Relaxed structures from a DFT study of these cases:
- Al on In's site with added H near the interface of amorphous Al2O3 on bixbyite In2O3(001)
- Al on In's site near the interface of amorphous Al2O3 on bixbyite In2O3(001)

They can include metastable forms and reference structures, such as a clean host or a free molecule. Learned potentials proposed many of the starting structures, and made any amorphous part.

A periodic cell (Al45HIn47O138, charge +1), relaxed in r2SCAN:
231
Lattice="10.1571 0 0 0 10.1571 0 0 0 26.5713" pbc="T T T"
O 6.483 4.046 0.125
O 1.951 4.527 0.259
O 3.873 9.492 0.344
In 2.675 7.787 0.952
In 7.867 2.711 1.122
In 0.08 4.977 1.082
In 7.597 7.773 1.144
In 0.207 9.85 1.069
In 2.701 2.806 1.236
In 5.283 0.589 1.252
In 5.343 5.45 1.26
O 9.308 1.259 2.1
O 1.194 6.455 2.14
O 6.305 9.115 2.139
O 4.196 4.051 2.234
O 4.003 6.81 2.338
O 1.715 9.186 2.414
O 8.734 4.153 2.487
O 6.788 6.357 2.529
O 9.069 8.676 2.47
O 3.656 1.357 2.55
O 6.498 1.759 2.63
O 1.365 3.653 2.681
In 7.822 0.141 3.328
In 2.651 5.263 3.316
In 9.972 2.692 3.683
In 0.476 7.78 3.652
In 5.513 7.778 3.67
In 4.91 2.696 3.769
In 2.656 0.174 3.994
In 7.787 5.244 4.063
O 1.343 1.725 4.843
O 6.436 3.699 4.84
O 9.103 6.83 4.815
O 3.999 8.743 4.761
O 8.739 1.287 4.881
O 3.648 4.158 4.916
O 1.724 6.372 4.885
O 6.788 9.209 4.861
O 6.316 6.458 5.246
O 1.243 9.13 5.216
O 4.09 1.354 5.287
O 9.204 4.051 5.267
In 0.15 0.519 6.231
In 2.678 2.725 6.232
In 7.776 2.715 6.232
In 5.214 4.918 6.244
In 0.155 5.603 6.223
In 2.667 7.794 6.214
In 7.752 7.799 6.213
In 5.225 9.983 6.205
O 6.338 1.377 7.183
O 1.252 4.064 7.232
O 4.09 6.455 7.204
O 9.179 9.144 7.19
O 3.639 9.222 7.545
O 1.705 1.306 7.599
O 6.801 4.142 7.577
O 8.729 6.378 7.574
O 6.411 8.767 7.636
O 9.111 1.764 7.67
O 4.019 3.683 7.686
O 1.334 6.834 7.655
In 7.753 0.187 8.406
In 2.666 5.253 8.44
In 4.861 7.807 8.74
In 0.491 2.727 8.793
In 5.574 2.714 8.768
In 9.945 7.798 8.76
In 2.675 0.182 9.098
In 7.777 5.259 9.104
O 6.802 1.308 9.947
O 4.013 1.747 9.918
O 6.408 6.835 9.856
O 1.317 8.777 9.889
O 9.118 3.686 9.968
O 1.694 4.152 10.027
O 3.627 6.392 9.958
O 8.717 9.226 9.951
O 6.377 4.074 10.322
O 4.083 9.161 10.316
O 1.251 1.378 10.377
O 9.194 6.449 10.367
In 5.233 5.603 11.247
In 5.205 0.543 11.29
In 2.683 2.692 11.344
In 7.774 2.753 11.323
In 2.671 7.826 11.27
In 7.724 7.796 11.273
In 0.101 10.015 11.295
In 0.111 4.892 11.385
O 4.133 4.041 12.165
O 6.29 9.13 12.209
O 9.169 1.413 12.369
O 1.266 6.419 12.357
O 6.425 1.804 12.612
O 6.828 6.283 12.629
O 4.046 6.886 12.648
O 1.664 9.184 12.648
O 9.065 8.781 12.665
O 3.66 1.326 12.832
O 1.358 3.645 12.811
O 8.727 4.271 12.892
In 2.789 5.268 13.388
In 7.638 0.155 13.473
In 0.354 7.725 13.727
In 5.497 7.788 13.842
In 10.042 2.629 13.915
In 4.99 2.746 13.863
Al 7.66 5.37 13.958
In 2.626 0.033 14.223
O 8.84 6.659 14.75
O 4.045 4.364 14.811
O 6.965 8.906 14.843
O 6.843 3.813 14.869
O 4.274 9.162 14.921
O 1.114 1.245 15.057
O 8.736 0.921 15.169
O 6.053 1.417 15.23
O 2.337 6.261 15.24
O 6.387 6.273 15.214
O 1.096 8.715 15.44
Al 7.615 2.253 15.738
O 9.177 3.389 15.707
H 9.656 6.321 15.867
Al 7.777 7.798 15.86
Al 10.118 0.008 16.042
Al 4.965 0.252 16.003
O 3.492 1.245 16.183
O 1.672 3.719 16.227
Al 6.071 4.807 16.159
Al 3.105 4.878 16.269
Al 1.637 7.175 16.621
Al 1.974 1.959 16.671
Al 0.073 4.323 16.718
O 0.079 6.117 16.706
O 9.077 8.813 16.819
O 4.702 4.155 17.116
O 7.477 4.886 17.384
O 6.948 7.559 17.388
O 0.677 0.933 17.49
O 7.363 2.101 17.526
O 5.598 9.921 17.548
O 2.687 5.97 17.68
O 1.292 8.279 18.037
O 2.452 2.783 18.418
Al 8.001 3.482 18.442
O 9.811 3.887 18.4
Al 7.505 6.297 18.447
Al 9.696 8.297 18.428
Al 4.196 3.216 18.529
Al 5.798 8.328 18.579
Al 6.528 0.854 18.66
O 4.069 7.942 18.858
Al 0.764 0.724 19.27
Al 2.528 8.647 19.29
O 5.016 1.825 19.351
Al 1.151 3.564 19.419
Al 3.295 6.162 19.408
O 8.903 6.952 19.382
O 6.193 6.66 19.495
O 6.788 9.446 19.589
O 9.669 9.627 19.608
O 2.443 0.208 19.694
O 6.934 3.969 19.727
O 4.284 4.561 19.653
O 7.711 1.493 20.016
O 0.343 2.173 20.203
O 1.915 4.87 20.299
O 2.104 7.313 20.328
Al 5.921 5.351 20.646
Al 8.166 9.894 20.695
Al 3.952 1.002 20.756
Al 6.491 2.599 20.912
O 4.269 6.262 21.227
Al 8.563 6.796 21.252
Al 3.686 4.236 21.426
O 3.093 2.467 21.483
Al 9.276 2.286 21.585
O 5.554 1.235 21.719
Al 1.672 6.174 21.686
O 5.445 3.952 21.794
O 7.314 5.694 21.756
O 7.889 8.387 21.781
O 3.738 9.515 21.759
O 9.143 0.559 22.032
O 10.05 6.126 21.991
O 7.765 2.972 22.099
Al 3.985 7.734 22.197
O 0.162 3.414 22.5
O 2.516 4.669 22.723
Al 1.834 2.857 22.829
O 1.481 0.981 22.926
O 2.402 7.37 22.88
Al 6.941 4.24 23.106
Al 2.93 0.013 23.195
Al 6.943 8.302 23.345
Al 10.154 0.091 23.408
Al 9.945 4.97 23.409
Al 5.732 1.201 23.473
O 5.22 7.755 23.482
O 0.107 8.586 23.952
O 6.903 10.035 23.975
O 4.104 0.948 24.107
O 6.168 2.744 24.163
O 8.43 4.675 24.183
O 6.122 5.407 24.171
O 7.952 7.384 24.433
O 1.661 3.145 24.605
O 0.86 5.882 24.551
Al 1.758 7.728 24.558
O 2.494 9.378 24.655
O 9.49 1.074 24.784
Al 4.829 6.373 24.897
Al 2.329 4.873 25.143
O 4.111 4.601 25.311
Al 7.485 5.808 25.274
Al 7.921 0.371 25.379
Al 9.445 7.79 25.398
O 3.138 6.833 25.455
Al 0.466 2.265 25.588
Al 5.273 3.286 25.58
Al 3.23 0.495 25.75
O 6.023 6.752 26.291
O 0.879 8.088 26.321
O 8.608 9.166 26.309
O 4.22 2.025 26.431
O 1.591 1.184 26.537
O 6.938 1.193 26.519
O 8.791 6.358 26.546
O 9.585 3.242 26.565

A periodic cell (Al45HIn47O138, charge +1), relaxed in r2SCAN:
231
Lattice="10.1571 0 0 0 10.1571 0 0 0 26.5713" pbc="T T T"
O 6.489 4.037 0.129
O 1.967 4.527 0.27
O 3.885 9.49 0.341
In 2.686 7.785 0.948
In 7.881 2.706 1.118
In 0.089 4.973 1.081
In 7.609 7.768 1.14
In 0.221 9.847 1.066
In 5.298 0.584 1.247
In 2.714 2.796 1.237
In 5.355 5.444 1.255
O 9.32 1.252 2.099
O 1.204 6.447 2.142
O 6.315 9.107 2.14
O 4.208 4.044 2.236
O 4.013 6.803 2.333
O 1.725 9.178 2.415
O 8.747 4.143 2.487
O 6.801 6.348 2.528
O 9.08 8.667 2.471
O 3.669 1.345 2.55
O 6.512 1.749 2.63
O 1.377 3.64 2.684
In 7.831 0.128 3.327
In 2.663 5.252 3.314
In 9.984 2.677 3.684
In 0.485 7.767 3.653
In 5.526 7.764 3.67
In 4.922 2.682 3.767
In 2.671 0.157 3.994
In 7.796 5.227 4.063
O 1.353 1.703 4.841
O 6.448 3.678 4.845
O 9.115 6.811 4.82
O 4.011 8.723 4.768
O 8.75 1.267 4.881
O 3.66 4.141 4.916
O 1.736 6.355 4.888
O 6.8 9.191 4.868
O 6.325 6.438 5.247
O 1.256 9.108 5.22
O 4.106 1.333 5.288
O 9.21 4.03 5.27
In 0.158 0.492 6.228
In 2.69 2.702 6.227
In 7.784 2.689 6.236
In 5.225 4.897 6.244
In 0.166 5.581 6.225
In 2.679 7.772 6.22
In 7.762 7.776 6.217
In 5.236 9.96 6.214
O 6.351 1.347 7.196
O 1.266 4.04 7.223
O 4.109 6.434 7.214
O 9.191 9.116 7.202
O 1.721 1.275 7.593
O 6.806 4.117 7.586
O 8.734 6.353 7.585
O 3.654 9.194 7.556
O 9.118 1.728 7.667
O 4.032 3.658 7.683
O 1.342 6.809 7.661
O 6.424 8.732 7.651
In 7.767 0.151 8.42
In 2.685 5.231 8.434
In 0.507 2.687 8.776
In 5.581 2.69 8.773
In 4.877 7.782 8.762
In 9.95 7.772 8.772
In 2.684 0.152 9.102
In 7.775 5.234 9.112
O 4.027 1.718 9.92
O 9.128 3.645 9.938
O 6.421 6.816 9.92
O 1.33 8.743 9.893
O 6.803 1.269 9.954
O 1.719 4.112 9.998
O 3.641 6.367 9.969
O 8.727 9.191 9.981
O 6.393 4.049 10.342
O 4.101 9.139 10.33
O 1.254 1.337 10.375
O 9.181 6.412 10.38
In 5.209 0.522 11.316
In 2.687 2.655 11.335
In 7.796 2.686 11.297
In 0.146 4.852 11.322
In 5.24 5.583 11.28
In 2.683 7.808 11.282
In 7.749 7.763 11.327
In 0.13 9.961 11.329
O 4.13 4.026 12.153
O 6.313 9.111 12.239
O 1.25 6.394 12.319
O 9.185 1.363 12.381
O 6.444 1.786 12.638
O 4.038 6.874 12.675
O 9.107 8.711 12.711
O 1.686 9.141 12.671
O 3.656 1.31 12.823
O 1.343 3.618 12.762
O 8.76 4.198 12.804
O 6.771 6.246 12.777
In 2.745 5.252 13.361
In 7.675 0.119 13.493
In 4.963 2.768 13.831
In 0.39 7.616 13.808
In 10.052 2.636 13.919
Al 7.803 5.258 13.873
In 5.483 7.816 13.865
In 2.601 0.038 14.244
O 6.739 4.044 14.82
O 3.815 4.231 14.79
O 8.692 6.573 14.757
O 7.052 8.812 14.861
O 4.33 9.271 14.896
O 1.122 1.317 15.063
O 8.738 0.972 15.173
O 2.092 6.263 15.187
O 6.044 1.533 15.263
O 1.067 8.797 15.421
O 9.096 3.518 15.639
O 5.412 6.372 15.636
Al 7.631 2.3 15.75
Al 8.085 7.897 15.899
Al 4.939 0.354 16.031
Al 10.153 0.09 16.066
O 3.447 1.286 16.227
Al 5.949 4.776 16.24
Al 3.014 4.89 16.248
O 1.522 3.821 16.29
H 5.713 7.014 16.309
Al 1.931 2.063 16.687
Al 10.082 4.584 16.699
Al 1.555 7.174 16.665
O 9.139 8.951 16.892
O 10.14 6.342 17.01
O 4.606 4.038 17.089
O 7.022 7.54 17.279
O 7.404 4.877 17.362
O 0.667 1.008 17.499
O 7.37 2.107 17.519
O 5.636 9.927 17.518
O 2.746 6.035 17.623
O 1.392 8.384 18.018
O 2.408 2.807 18.42
Al 7.978 3.48 18.446
O 9.732 3.938 18.373
Al 7.595 6.306 18.396
Al 9.811 8.223 18.424
Al 4.147 3.181 18.542
Al 5.852 8.328 18.557
Al 6.549 0.851 18.655
O 4.129 7.973 18.86
Al 0.784 0.74 19.265
O 5.013 1.807 19.344
Al 2.598 8.694 19.287
Al 1.086 3.615 19.362
Al 3.297 6.173 19.373
O 6.23 6.64 19.395
O 8.907 6.979 19.424
O 6.848 9.432 19.549
O 4.271 4.558 19.635
O 9.731 9.599 19.609
O 2.476 0.25 19.705
O 6.915 3.961 19.722
O 7.716 1.49 20.006
O 0.328 2.204 20.177
O 1.874 4.918 20.229
O 2.137 7.345 20.303
Al 5.939 5.364 20.602
Al 8.219 9.884 20.666
Al 3.961 1.009 20.756
Al 6.501 2.599 20.911
O 4.309 6.281 21.19
Al 8.573 6.814 21.258
Al 3.716 4.24 21.413
O 3.115 2.48 21.482
Al 9.291 2.298 21.575
Al 1.676 6.187 21.644
O 5.565 1.241 21.717
O 7.314 5.712 21.732
O 5.462 3.966 21.783
O 7.897 8.405 21.782
O 3.756 9.519 21.755
O 9.169 0.569 22.016
O 10.061 6.143 21.992
O 7.779 2.983 22.088
Al 4.002 7.735 22.179
O 0.173 3.42 22.498
O 2.516 4.687 22.665
Al 1.85 2.874 22.811
O 1.502 0.991 22.925
O 2.417 7.369 22.859
Al 6.951 4.258 23.086
Al 2.949 0.017 23.189
Al 6.951 8.316 23.34
Al 0.015 0.099 23.396
Al 9.969 4.98 23.401
Al 5.747 1.208 23.47
O 5.23 7.76 23.477
O 0.124 8.594 23.946
O 6.916 10.044 23.975
O 4.121 0.949 24.107
O 6.182 2.753 24.155
O 8.445 4.693 24.164
O 6.137 5.415 24.165
O 7.964 7.399 24.428
Al 1.773 7.727 24.539
O 1.679 3.168 24.593
O 0.879 5.889 24.55
O 2.513 9.375 24.646
O 9.506 1.08 24.775
Al 4.844 6.38 24.889
Al 2.343 4.887 25.16
O 4.125 4.604 25.302
Al 7.503 5.82 25.258
Al 7.94 0.375 25.374
O 3.15 6.831 25.45
Al 9.462 7.799 25.392
Al 0.486 2.273 25.573
Al 5.285 3.286 25.574
Al 3.245 0.493 25.744
O 6.037 6.752 26.289
O 0.894 8.094 26.319
O 8.625 9.17 26.308
O 4.234 2.023 26.43
O 1.607 1.188 26.526
O 6.953 1.191 26.517
O 8.806 6.361 26.538
O 9.601 3.242 26.559

A periodic cell (Al45HIn47O138, charge +1), relaxed in r2SCAN:
231
Lattice="10.1571 0 0 0 10.1571 0 0 0 26.5713" pbc="T T T"
O 6.498 4.038 0.12
O 1.966 4.529 0.262
O 3.882 9.481 0.351
In 2.679 7.781 0.947
In 7.878 2.705 1.116
In 0.089 4.972 1.076
In 7.6 7.767 1.134
In 0.212 9.843 1.062
In 5.29 0.588 1.25
In 2.708 2.802 1.23
In 5.347 5.444 1.251
O 9.316 1.256 2.1
O 1.195 6.453 2.14
O 6.312 9.114 2.132
O 4.199 4.051 2.231
O 4.005 6.808 2.333
O 1.717 9.186 2.412
O 3.66 1.358 2.547
O 8.736 4.154 2.482
O 6.786 6.359 2.522
O 9.069 8.676 2.464
O 6.501 1.762 2.627
O 1.369 3.651 2.677
In 7.827 0.144 3.321
In 2.65 5.267 3.31
In 0.476 7.786 3.644
In 9.969 2.702 3.678
In 5.509 7.787 3.66
In 4.912 2.702 3.764
In 2.648 0.186 3.987
In 7.786 5.257 4.054
O 1.338 1.739 4.841
O 6.43 3.717 4.834
O 9.096 6.847 4.808
O 3.996 8.758 4.754
O 8.731 1.304 4.879
O 3.645 4.171 4.912
O 1.721 6.384 4.88
O 6.781 9.227 4.854
O 6.311 6.475 5.241
O 1.234 9.146 5.211
O 4.081 1.372 5.285
O 9.199 4.067 5.262
In 0.143 0.54 6.226
In 2.668 2.745 6.228
In 7.766 2.74 6.225
In 5.205 4.939 6.236
In 0.146 5.625 6.215
In 2.659 7.814 6.201
In 7.743 7.822 6.206
In 5.219 10.005 6.195
O 6.32 1.409 7.183
O 1.241 4.088 7.225
O 4.08 6.477 7.196
O 9.166 9.174 7.183
O 3.622 9.252 7.537
O 1.689 1.335 7.6
O 6.789 4.167 7.576
O 8.722 6.406 7.563
O 1.327 6.862 7.646
O 6.401 8.802 7.628
O 9.096 1.796 7.667
O 4.006 3.708 7.684
In 7.732 0.233 8.395
In 2.654 5.282 8.432
In 4.838 7.842 8.723
In 9.944 7.837 8.743
In 5.556 2.747 8.77
In 0.469 2.762 8.789
In 2.66 0.211 9.094
In 7.756 5.299 9.094
O 6.385 6.874 9.816
O 3.989 1.783 9.929
O 1.307 8.812 9.888
O 8.716 9.295 9.928
O 6.776 1.346 9.963
O 9.091 3.72 9.979
O 1.673 4.189 10.011
O 3.605 6.431 9.956
O 6.349 4.122 10.322
O 9.174 6.503 10.342
O 4.07 9.193 10.313
O 1.228 1.417 10.375
In 5.203 5.65 11.237
In 7.696 7.898 11.199
In 5.168 0.583 11.304
In 2.65 2.731 11.344
In 7.726 2.805 11.339
In 2.663 7.863 11.282
In 0.102 10.057 11.3
In 0.091 4.949 11.355
O 4.112 4.068 12.162
O 6.25 9.185 12.227
O 1.251 6.46 12.343
O 9.133 1.464 12.388
O 6.824 6.456 12.526
O 9.069 8.83 12.633
O 6.397 1.843 12.654
O 4.035 6.897 12.669
O 1.657 9.219 12.651
O 1.292 3.694 12.773
O 3.598 1.331 12.851
O 8.622 4.362 12.884
In 7.641 0.143 13.44
In 2.746 5.287 13.388
Al 7.737 5.667 13.82
In 0.36 7.754 13.753
In 4.924 2.717 13.877
In 9.982 2.706 13.908
In 5.493 7.789 13.885
In 2.553 0.06 14.274
O 8.848 6.795 14.695
O 3.895 4.262 14.803
O 7.011 8.862 14.851
O 6.35 5.956 15.006
O 4.129 8.99 15.014
O 1.039 1.384 15.078
O 8.667 1.016 15.216
O 5.777 1.148 15.187
O 6.894 3.428 15.177
O 2.217 6.264 15.247
O 1.085 8.852 15.416
H 8.415 3.927 15.489
O 9.397 3.945 15.542
Al 7.228 1.826 15.852
Al 8.009 7.92 15.898
Al 4.741 0.081 16.113
Al 10.119 0.11 16.091
Al 6.165 4.671 16.197
O 3.327 1.131 16.252
Al 3.114 4.904 16.287
O 1.64 3.845 16.382
Al 1.697 7.271 16.647
Al 1.905 2.057 16.734
Al 0.137 4.727 16.854
O 9.124 8.943 16.883
O 4.724 4.1 17.099
O 0.117 6.471 17.138
O 7.015 7.467 17.283
O 7.554 4.804 17.394
O 0.621 1.029 17.528
O 7.343 1.968 17.597
O 2.845 6.068 17.649
O 5.589 9.842 17.576
O 1.471 8.464 18.001
O 2.484 2.764 18.449
O 9.823 3.896 18.399
Al 7.602 6.255 18.402
Al 9.874 8.096 18.357
Al 4.222 3.188 18.539
Al 8.043 3.393 18.454
Al 5.866 8.233 18.56
Al 6.514 0.753 18.744
O 4.15 7.953 18.955
Al 0.762 0.655 19.274
Al 2.609 8.678 19.341
O 5.018 1.77 19.358
Al 1.158 3.524 19.429
Al 3.375 6.187 19.405
O 6.227 6.554 19.395
O 8.916 6.909 19.426
O 4.316 4.541 19.648
O 6.854 9.336 19.572
O 9.745 9.491 19.593
O 2.468 0.233 19.739
O 6.946 3.867 19.718
O 7.719 1.395 20.057
O 0.329 2.13 20.191
O 1.934 4.841 20.29
O 2.107 7.29 20.286
Al 5.957 5.285 20.601
Al 8.251 9.795 20.667
Al 3.939 0.993 20.767
Al 6.511 2.538 20.932
O 4.303 6.25 21.206
Al 8.585 6.753 21.252
Al 3.701 4.223 21.42
O 3.103 2.462 21.492
Al 9.293 2.233 21.594
O 5.543 1.204 21.73
O 7.33 5.643 21.725
Al 1.685 6.153 21.657
O 5.463 3.92 21.786
O 7.912 8.339 21.794
O 3.747 9.483 21.763
O 9.194 0.499 22.02
O 10.072 6.095 21.994
O 7.783 2.921 22.114
Al 4.012 7.708 22.196
O 0.178 3.38 22.498
O 2.533 4.66 22.72
Al 1.854 2.844 22.833
O 1.51 0.964 22.944
O 2.419 7.347 22.859
Al 6.956 4.216 23.094
Al 2.951 10.14 23.202
Al 6.964 8.282 23.347
Al 0.028 0.062 23.413
Al 9.971 4.942 23.407
Al 5.744 1.175 23.48
O 5.24 7.733 23.485
O 0.126 8.557 23.953
O 6.919 10.014 23.976
O 4.12 0.918 24.119
O 6.178 2.722 24.163
O 8.447 4.655 24.173
O 6.139 5.385 24.164
O 7.968 7.361 24.437
Al 1.769 7.7 24.542
O 1.673 3.143 24.608
O 0.87 5.87 24.555
O 2.507 9.349 24.66
O 9.507 1.056 24.779
Al 4.847 6.355 24.889
Al 2.347 4.87 25.144
O 4.128 4.587 25.315
Al 7.502 5.782 25.269
Al 7.937 0.357 25.375
O 3.151 6.811 25.441
Al 9.462 7.766 25.399
Al 0.478 2.253 25.58
Al 5.287 3.271 25.578
Al 3.238 0.477 25.751
O 6.034 6.739 26.285
O 0.89 8.073 26.326
O 8.622 9.15 26.303
O 4.231 2.014 26.432
O 1.602 1.172 26.532
O 6.955 1.179 26.519
O 8.801 6.34 26.549
O 9.601 3.23 26.563

A periodic cell (Al45HIn47O138, charge +1), relaxed in r2SCAN:
231
Lattice="10.1571 0 0 0 10.1571 0 0 0 26.5713" pbc="T T T"
O 9.589 3.179 0.007
O 6.571 4.018 0.128
O 1.963 4.534 0.206
O 3.87 9.417 0.341
In 2.647 7.729 0.933
In 0.096 4.943 1.038
In 7.587 7.72 1.142
In 0.202 9.801 1.081
In 7.88 2.673 1.151
In 2.711 2.806 1.189
In 5.299 5.395 1.186
In 5.264 0.541 1.263
O 9.306 1.22 2.118
O 1.177 6.421 2.138
O 6.304 9.079 2.136
O 4.196 4.015 2.233
O 3.985 6.769 2.307
O 1.709 9.14 2.419
O 3.643 1.333 2.539
O 8.751 4.136 2.489
O 6.748 6.308 2.506
O 9.056 8.637 2.469
O 6.488 1.723 2.638
O 1.372 3.621 2.651
In 7.818 0.113 3.331
In 2.64 5.237 3.301
In 5.49 7.744 3.645
In 0.469 7.753 3.648
In 9.972 2.687 3.676
In 4.9 2.675 3.761
In 2.638 0.163 3.979
In 7.774 5.233 4.041
O 3.99 8.731 4.747
O 1.333 1.723 4.843
O 6.42 3.693 4.835
O 9.085 6.823 4.811
O 8.725 1.284 4.884
O 3.635 4.152 4.913
O 1.716 6.359 4.881
O 6.769 9.199 4.854
O 6.303 6.454 5.237
O 1.227 9.128 5.214
O 4.07 1.349 5.284
O 9.193 4.049 5.265
In 0.137 0.525 6.226
In 2.663 2.729 6.228
In 7.761 2.724 6.223
In 5.198 4.921 6.232
In 0.138 5.607 6.217
In 2.654 7.796 6.198
In 7.734 7.802 6.203
In 5.214 9.985 6.188
O 6.311 1.394 7.183
O 1.238 4.077 7.231
O 4.077 6.463 7.2
O 9.158 9.16 7.185
O 3.617 9.239 7.536
O 1.682 1.325 7.603
O 6.785 4.156 7.58
O 8.718 6.397 7.569
O 1.321 6.85 7.649
O 6.396 8.787 7.629
O 9.09 1.786 7.673
O 3.999 3.696 7.685
In 7.726 0.22 8.392
In 2.652 5.274 8.434
In 4.833 7.834 8.723
In 9.942 7.831 8.742
In 5.554 2.741 8.767
In 0.463 2.756 8.789
In 2.66 0.208 9.092
In 7.75 5.296 9.096
O 6.383 6.874 9.827
O 3.985 1.786 9.937
O 1.304 8.811 9.888
O 8.714 9.293 9.933
O 6.775 1.344 9.96
O 9.093 3.725 9.987
O 1.67 4.19 10.019
O 3.602 6.428 9.964
O 6.345 4.122 10.33
O 9.171 6.502 10.349
O 4.069 9.195 10.314
O 1.227 1.419 10.378
In 5.205 5.658 11.245
In 7.698 7.896 11.208
In 5.167 0.587 11.301
In 2.644 2.738 11.347
In 7.731 2.802 11.33
In 2.661 7.868 11.283
In 0.101 10.059 11.298
In 0.094 4.957 11.363
O 4.105 4.08 12.177
O 6.252 9.193 12.227
O 9.14 1.477 12.393
O 1.253 6.471 12.351
O 6.826 6.456 12.543
O 6.397 1.854 12.643
O 9.07 8.836 12.641
O 4.035 6.912 12.678
O 1.658 9.233 12.651
O 1.302 3.707 12.794
O 3.594 1.356 12.862
O 8.64 4.373 12.912
In 7.648 0.163 13.431
In 2.746 5.304 13.406
Al 7.734 5.671 13.845
In 0.366 7.765 13.763
In 9.97 2.737 13.924
In 4.928 2.759 13.854
In 5.485 7.815 13.888
In 2.534 0.098 14.274
O 8.854 6.806 14.716
O 3.969 4.342 14.825
O 7.004 8.897 14.843
O 6.356 6.007 15.038
O 4.126 9.048 15.016
O 1.042 1.43 15.106
O 8.668 1.048 15.212
O 5.772 1.222 15.173
O 6.922 3.481 15.154
O 2.197 6.286 15.252
O 1.088 8.892 15.408
H 8.467 3.99 15.557
O 9.444 3.964 15.608
Al 7.236 1.877 15.843
Al 7.997 7.944 15.88
Al 10.119 0.144 16.101
Al 4.735 0.159 16.092
Al 6.143 4.682 16.187
O 3.322 1.182 16.303
Al 3.162 4.958 16.306
O 1.694 3.901 16.441
Al 1.744 7.326 16.649
Al 1.898 2.101 16.784
Al 0.181 4.758 16.919
O 9.118 8.958 16.866
O 4.731 4.102 17.141
O 0.191 6.501 17.205
O 6.999 7.516 17.272
O 7.551 4.83 17.386
O 0.593 1.072 17.55
O 5.653 9.936 17.512
O 7.366 2.025 17.588
O 3.035 6.207 17.611
O 1.452 8.543 17.966
Al 9.854 8.1 18.332
Al 7.488 6.266 18.391
O 2.446 2.804 18.526
Al 8.055 3.438 18.469
O 9.842 3.951 18.474
Al 5.884 8.363 18.464
Al 4.19 3.217 18.587
Al 6.526 0.817 18.731
O 4.192 8.177 18.93
O 5.991 6.49 19.249
Al 0.728 0.676 19.295
Al 3.769 6.384 19.325
Al 2.589 8.735 19.289
O 5.002 1.786 19.363
O 8.797 6.941 19.404
O 6.863 9.367 19.538
Al 1.151 3.534 19.563
O 9.732 9.483 19.606
O 6.912 3.893 19.705
O 4.226 4.567 19.705
O 2.429 0.257 19.762
O 7.695 1.417 20.045
O 2.177 7.236 20.105
O 0.289 2.128 20.239
Al 5.913 5.271 20.611
O 1.862 4.716 20.658
Al 8.227 9.835 20.668
Al 3.936 0.992 20.777
Al 6.513 2.549 20.936
O 4.38 6.34 21.191
Al 8.513 6.806 21.234
O 3.089 2.418 21.515
Al 3.641 4.204 21.512
Al 1.566 6.31 21.468
O 5.554 1.2 21.735
Al 9.339 2.258 21.686
O 7.276 5.692 21.682
O 5.454 3.913 21.784
O 7.858 8.382 21.79
O 3.735 9.474 21.764
O 10.01 6.153 21.944
O 9.164 0.514 22.043
O 7.805 2.966 22.096
Al 4.016 7.716 22.227
O 0.243 3.39 22.583
O 2.369 7.301 22.751
O 1.48 0.927 22.952
Al 1.922 2.792 22.952
Al 6.921 4.209 23.098
O 2.84 4.441 23.095
Al 2.929 10.127 23.194
Al 0.002 0.032 23.423
Al 9.954 4.971 23.377
Al 6.938 8.294 23.363
Al 5.716 1.167 23.489
O 5.221 7.749 23.522
O 0.113 8.521 23.936
O 6.893 10.014 23.996
O 4.088 0.905 24.118
O 8.426 4.674 24.134
O 6.164 2.715 24.163
O 6.111 5.382 24.15
O 7.955 7.358 24.425
O 0.892 5.829 24.49
Al 1.75 7.625 24.493
O 2.513 9.278 24.623
O 1.704 2.999 24.715
O 9.482 1.014 24.792
Al 4.858 6.354 24.913
Al 2.433 4.781 25.046
Al 7.491 5.773 25.262
O 3.149 6.757 25.342
Al 7.912 0.335 25.398
Al 9.447 7.754 25.399
Al 0.459 2.177 25.625
Al 5.34 3.214 25.641
O 4.226 4.592 25.577
Al 3.214 0.415 25.752
O 6.057 6.74 26.283
O 0.886 8.026 26.302
O 8.609 9.127 26.316
O 4.232 1.954 26.438
O 6.924 1.173 26.524
O 8.803 6.319 26.527
O 1.579 1.079 26.565
